Relaxed point defects in Gd3Y2PbPt2 (I-42m)

Each is one defect in a periodic cell, named by the atoms that it adds and removes. Nearby atoms may have rearranged, and its site needn't be the most stable one. Unless it was free, the lattice is the bulk crystal's, which may come from another functional.

One interstitial H atom (Gd6HPb2Pt4Y4, net moment 46.1 μB), relaxed in r2SCAN with the lattice free:
17
Lattice="-7.7757 0 0 0 -7.7757 0 11.6636 11.6636 7.0521" pbc="T T T"
Gd 2.657 -2.662 1.63
Y -1.231 -1.224 1.572
Y 1.219 1.226 1.572
Gd -2.67 2.664 1.63
Pt 1.067 -1.072 3.502
Gd 3.882 0.001 3.518
Pt -1.079 1.074 3.502
Pt 2.809 2.816 3.535
Gd -0.006 3.889 3.518
Pt 4.955 4.962 3.535
Gd 1.218 1.225 5.407
Gd 6.545 6.552 5.407
Y 5.106 2.664 5.465
Y 2.657 5.114 5.465
H 3.882 3.889 7.044
Pb 7.769 3.889 7.044
Pb 3.882 7.777 7.044
